Relaxed structures: R-3m NaN3(11-20) on P63/mmc WS2(0001)

3 cells of NaN3(11-20) on 10 of WS2(0001), with [2-201] along [11-20]; the film is strained by −2.9% and −4.7% in the plane and +5.1% along its normal. The learned potential PET-MAD placed the film on the substrate, for up to three pairs of terminations. DFT then relaxed up to 6 Å on each side of the interface, with the rest of the substrate held and the rest of the film rigid, and the same atoms of each slab alone.

The interface (99 N, 33 Na, 80 S and 40 W atoms), relaxed in r2SCAN+rVV10:
252
Lattice="-6.3348 0 0 -1.5837 -13.7153 0 0 0 57.6" pbc="T T F"
S -6.334 -12.802 7.178
S -3.166 -12.802 7.178
S -4.75 -10.059 7.178
S -1.583 -10.059 7.178
S -6.334 -7.316 7.178
S -3.166 -7.316 7.178
S -4.75 -4.573 7.178
S -1.583 -4.573 7.178
S -6.334 -1.83 7.178
S -3.166 -1.83 7.178
W -4.752 -11.888 8.74
W -1.584 -11.888 8.74
W -6.335 -9.145 8.74
W -3.168 -9.145 8.74
W -4.752 -6.402 8.74
W -1.584 -6.402 8.74
W -6.335 -3.659 8.74
W -3.168 -3.659 8.74
W -4.752 -0.916 8.74
W -1.584 -0.916 8.74
S -6.335 -12.801 10.302
S -3.167 -12.801 10.302
S -4.751 -10.058 10.302
S -1.584 -10.058 10.302
S -6.335 -7.315 10.302
S -3.167 -7.315 10.302
S -4.751 -4.572 10.302
S -1.584 -4.572 10.302
S -6.335 -1.829 10.302
S -3.167 -1.829 10.302
S -4.751 -11.887 13.355
S -1.584 -11.887 13.355
S -6.335 -9.143 13.355
S -3.167 -9.143 13.355
S -4.751 -6.4 13.355
S -1.584 -6.4 13.355
S -6.335 -3.657 13.355
S -3.167 -3.657 13.355
S -4.751 -0.914 13.355
S -1.584 -0.914 13.355
W -6.335 -12.801 14.916
W -3.167 -12.801 14.916
W -4.751 -10.058 14.916
W -1.584 -10.058 14.916
W -6.335 -7.315 14.916
W -3.167 -7.315 14.916
W -4.751 -4.572 14.916
W -1.584 -4.572 14.916
W -6.335 -1.829 14.916
W -3.167 -1.829 14.916
S -4.751 -11.887 16.478
S -1.584 -11.887 16.478
S -6.335 -9.143 16.478
S -3.167 -9.143 16.478
S -4.751 -6.4 16.478
S -1.584 -6.4 16.478
S -6.335 -3.657 16.478
S -3.167 -3.657 16.478
S -4.751 -0.914 16.478
S -1.584 -0.914 16.478
S -6.335 -12.801 19.564
S -3.167 -12.801 19.564
S -4.751 -10.058 19.564
S -1.584 -10.058 19.564
S -6.335 -7.315 19.564
S -3.167 -7.315 19.564
S -4.751 -4.572 19.564
S -1.584 -4.572 19.564
S -6.335 -1.829 19.564
S -3.167 -1.829 19.564
W -4.751 -11.887 21.126
W -1.584 -11.887 21.126
W -6.335 -9.143 21.126
W -3.167 -9.143 21.126
W -4.751 -6.4 21.126
W -1.584 -6.4 21.126
W -6.335 -3.657 21.126
W -3.167 -3.657 21.126
W -4.751 -0.914 21.126
W -1.584 -0.914 21.126
S -6.335 -12.801 22.688
S -3.167 -12.801 22.688
S -4.751 -10.058 22.688
S -1.584 -10.058 22.688
S -6.335 -7.315 22.688
S -3.167 -7.315 22.688
S -4.751 -4.572 22.688
S -1.584 -4.572 22.688
S -6.335 -1.829 22.688
S -3.167 -1.829 22.688
S -4.749 -11.886 25.749
S -1.579 -11.89 25.749
S -6.335 -9.138 25.743
S -3.17 -9.137 25.743
S -3.163 -3.66 25.747
S -4.753 -0.908 25.746
S -1.574 -0.909 25.748
S -4.746 -6.397 25.754
S -1.584 -6.395 25.75
S -6.333 -3.655 25.754
W -6.329 -12.799 27.318
W -3.164 -12.797 27.312
W -4.75 -10.056 27.308
W -1.588 -10.056 27.3
W -6.336 -7.309 27.308
W -3.162 -7.313 27.318
W -4.747 -4.569 27.313
W -1.581 -4.572 27.319
W -6.328 -1.824 27.318
W -3.166 -1.823 27.297
S -4.745 -11.876 28.876
S -1.581 -11.878 28.879
S -6.344 -9.142 28.859
S -3.166 -9.149 28.867
S -4.75 -6.401 28.884
S -1.578 -6.403 28.882
S -6.329 -3.654 28.875
S -3.166 -3.64 28.867
S -4.736 -0.916 28.874
S -1.59 -0.915 28.872
N -2.449 -4.914 31.635
N -6.182 -0.3 31.602
N -4.938 -9.456 31.679
N -6.807 -13.366 31.791
Na -3.589 -13.226 31.758
N -3.988 -8.786 31.844
Na -7.128 -8.691 31.812
Na -4.628 -4.131 31.785
N -1.501 -4.268 31.881
N -5.84 -12.726 31.955
N -3.031 -8.124 31.976
N -0.544 -3.633 32.118
N -2.946 -11.665 33.425
N -4.036 -2.499 33.389
Na -5.246 -10.968 33.54
N -6.625 -7.081 33.461
Na -6.343 -1.789 33.537
N -2.056 -10.918 33.572
Na -2.588 -6.377 33.562
N -5.733 -6.335 33.607
N -3.154 -1.744 33.552
N -7.5 -10.173 33.718
N -4.843 -5.59 33.747
N -2.274 -0.989 33.712
N -4.594 -9.429 35.337
N -1.963 -4.836 35.341
N -5.663 -0.273 35.328
N -6.432 -13.15 35.426
Na -3.258 -13.118 35.411
Na -6.943 -8.555 35.415
N -3.781 -8.587 35.431
Na -4.312 -3.956 35.407
N -1.15 -3.996 35.435
N -5.62 -12.313 35.523
N -2.971 -7.748 35.524
N -6.676 -3.155 35.528
N -2.431 -11.856 37.303
Na -5.049 -10.829 37.301
N -1.882 -10.829 37.301
N -1.334 -9.803 37.3
N -6.127 -7.284 37.303
N -5.577 -6.257 37.301
Na -2.409 -6.257 37.301
N -5.03 -5.231 37.3
N -3.487 -2.712 37.303
Na -6.105 -1.686 37.301
N -2.938 -1.686 37.301
N -2.39 -0.659 37.3
N -6.369 -13.115 39.167
Na -3.201 -13.115 39.166
N -5.822 -12.088 39.166
N -4.279 -9.57 39.168
Na -6.896 -8.543 39.166
N -3.73 -8.543 39.167
N -3.182 -7.517 39.166
N -1.639 -4.998 39.168
Na -4.257 -3.972 39.166
N -1.09 -3.972 39.167
N -0.543 -2.945 39.166
N -5.335 -0.426 39.168
N -2.431 -11.856 41.033
Na -5.049 -10.829 41.031
N -1.882 -10.829 41.032
N -1.334 -9.803 41.031
N -6.127 -7.284 41.033
N -5.577 -6.257 41.032
Na -2.409 -6.257 41.031
N -5.03 -5.231 41.031
N -3.487 -2.712 41.033
Na -6.105 -1.686 41.031
N -2.938 -1.686 41.032
N -2.39 -0.659 41.031
N -6.369 -13.115 42.897
Na -3.201 -13.115 42.897
N -5.822 -12.088 42.896
N -4.279 -9.57 42.899
Na -6.896 -8.543 42.897
N -3.73 -8.543 42.897
N -3.182 -7.517 42.896
N -1.639 -4.998 42.899
Na -4.257 -3.972 42.897
N -1.09 -3.972 42.897
N -0.543 -2.945 42.896
N -5.335 -0.426 42.899
N -2.431 -11.856 44.764
Na -5.049 -10.829 44.762
N -1.882 -10.829 44.763
N -1.334 -9.803 44.762
N -6.127 -7.284 44.764
N -5.577 -6.257 44.763
Na -2.409 -6.257 44.762
N -5.03 -5.231 44.762
N -3.487 -2.712 44.764
Na -6.105 -1.686 44.762
N -2.938 -1.686 44.763
N -2.39 -0.659 44.762
N -6.378 -13.127 46.647
Na -3.208 -13.114 46.636
N -5.567 -12.284 46.631
N -3.738 -8.555 46.647
Na -6.903 -8.542 46.636
N -2.927 -7.712 46.631
Na -4.264 -3.97 46.636
N -1.099 -3.984 46.647
N -6.623 -3.14 46.631
N -4.55 -9.4 46.666
N -1.91 -4.828 46.666
N -5.606 -0.256 46.666
N -7.349 -10.091 48.437
N -4.709 -5.52 48.437
N -2.07 -0.948 48.437
N -2.807 -11.592 48.501
N -1.91 -10.841 48.471
N -6.502 -7.02 48.501
N -5.605 -6.27 48.471
N -3.862 -2.449 48.501
N -2.966 -1.698 48.471
Na -5.088 -10.865 48.598
Na -2.449 -6.293 48.598
Na -6.144 -1.722 48.598
Na -3.257 -13.147 50.25
Na -6.952 -8.575 50.25
Na -4.313 -4.003 50.25
N -6.442 -13.197 50.425
N -5.462 -12.559 50.373
N -3.803 -8.625 50.425
N -2.822 -7.987 50.373
N -1.163 -4.054 50.425
N -6.518 -3.415 50.373
N -4.783 -9.265 50.48
N -2.144 -4.693 50.48
N -5.839 -0.122 50.48

The strained slab of R-3m NaN3(11-20) alone (99 N and 33 Na atoms), relaxed in r2SCAN+rVV10:
132
Lattice="-6.3348 0 0 -1.5837 -13.7153 0 0 0 32" pbc="T T F"
N -4.992 -9.398 6.524
N -2.358 -4.828 6.524
N -6.038 -0.261 6.536
N -6.648 -13.342 6.7
N -4.019 -8.766 6.699
N -1.386 -4.197 6.704
Na -3.441 -13.238 6.824
Na -7.145 -8.661 6.818
Na -4.511 -4.091 6.824
N -5.671 -12.713 6.859
N -3.042 -8.14 6.869
N -6.744 -3.573 6.88
N -2.913 -11.644 8.487
Na -5.208 -10.933 8.491
N -6.613 -7.071 8.482
Na -2.572 -6.361 8.495
N -3.969 -2.503 8.487
Na -6.266 -1.791 8.5
N -2.019 -10.895 8.598
N -5.718 -6.323 8.6
N -3.076 -1.753 8.601
N -7.46 -10.148 8.705
N -4.824 -5.577 8.713
N -2.184 -1.005 8.712
N -6.426 -13.153 10.425
Na -3.255 -13.127 10.438
N -4.601 -9.424 10.355
Na -6.951 -8.555 10.436
N -3.787 -8.581 10.424
N -1.96 -4.854 10.356
Na -4.311 -3.984 10.438
N -1.147 -4.01 10.426
N -5.654 -0.283 10.359
N -5.617 -12.308 10.487
N -2.976 -7.739 10.49
N -6.673 -3.167 10.492
N -2.458 -11.871 12.316
Na -5.075 -10.845 12.314
N -1.909 -10.845 12.315
N -1.361 -9.818 12.313
N -6.153 -7.299 12.316
N -5.604 -6.273 12.315
Na -2.436 -6.273 12.314
N -5.056 -5.246 12.313
N -3.514 -2.727 12.316
Na -6.131 -1.701 12.314
N -2.964 -1.701 12.315
N -2.417 -0.674 12.313
N -6.396 -13.13 14.18
Na -3.228 -13.13 14.179
N -5.848 -12.104 14.179
N -4.305 -9.585 14.181
Na -6.923 -8.559 14.179
N -3.756 -8.559 14.18
N -3.208 -7.532 14.179
N -1.666 -5.013 14.181
Na -4.283 -3.987 14.179
N -1.117 -3.987 14.18
N -0.569 -2.96 14.179
N -5.361 -0.442 14.181
N -2.458 -11.871 16.047
Na -5.075 -10.845 16.045
N -1.909 -10.845 16.045
N -1.361 -9.818 16.044
N -6.153 -7.299 16.047
N -5.604 -6.273 16.045
Na -2.436 -6.273 16.045
N -5.056 -5.246 16.044
N -3.514 -2.727 16.047
Na -6.131 -1.701 16.045
N -2.964 -1.701 16.045
N -2.417 -0.674 16.044
N -6.396 -13.13 17.911
Na -3.228 -13.13 17.91
N -5.848 -12.104 17.91
N -4.305 -9.585 17.912
Na -6.923 -8.559 17.91
N -3.756 -8.559 17.911
N -3.208 -7.532 17.91
N -1.666 -5.013 17.912
Na -4.283 -3.987 17.91
N -1.117 -3.987 17.911
N -0.569 -2.96 17.91
N -5.361 -0.442 17.912
N -2.458 -11.871 19.777
Na -5.075 -10.845 19.775
N -1.909 -10.845 19.776
N -1.361 -9.818 19.775
N -6.153 -7.299 19.777
N -5.604 -6.273 19.776
Na -2.436 -6.273 19.775
N -5.056 -5.246 19.775
N -3.514 -2.727 19.777
Na -6.131 -1.701 19.775
N -2.964 -1.701 19.776
N -2.417 -0.674 19.775
Na -3.234 -13.129 21.649
N -5.593 -12.299 21.644
Na -6.93 -8.557 21.649
N -2.954 -7.727 21.644
Na -4.29 -3.986 21.649
N -6.649 -3.155 21.644
N -6.404 -13.143 21.66
N -4.576 -9.415 21.679
N -3.765 -8.571 21.66
N -1.937 -4.843 21.679
N -1.125 -3.999 21.66
N -5.632 -0.272 21.679
N -7.375 -10.107 23.45
N -4.736 -5.535 23.45
N -2.096 -0.963 23.45
N -2.833 -11.607 23.514
N -1.936 -10.857 23.484
N -6.528 -7.035 23.514
N -5.632 -6.285 23.484
N -3.889 -2.464 23.514
N -2.992 -1.713 23.484
Na -5.115 -10.88 23.612
Na -2.475 -6.309 23.612
Na -6.17 -1.737 23.612
Na -3.283 -13.162 25.263
Na -6.978 -8.59 25.263
Na -4.339 -4.019 25.263
N -6.469 -13.212 25.438
N -5.488 -12.574 25.386
N -3.829 -8.641 25.438
N -2.849 -8.002 25.386
N -1.19 -4.069 25.438
N -6.544 -3.431 25.386
N -4.81 -9.28 25.493
N -2.17 -4.709 25.493
N -5.865 -0.137 25.493
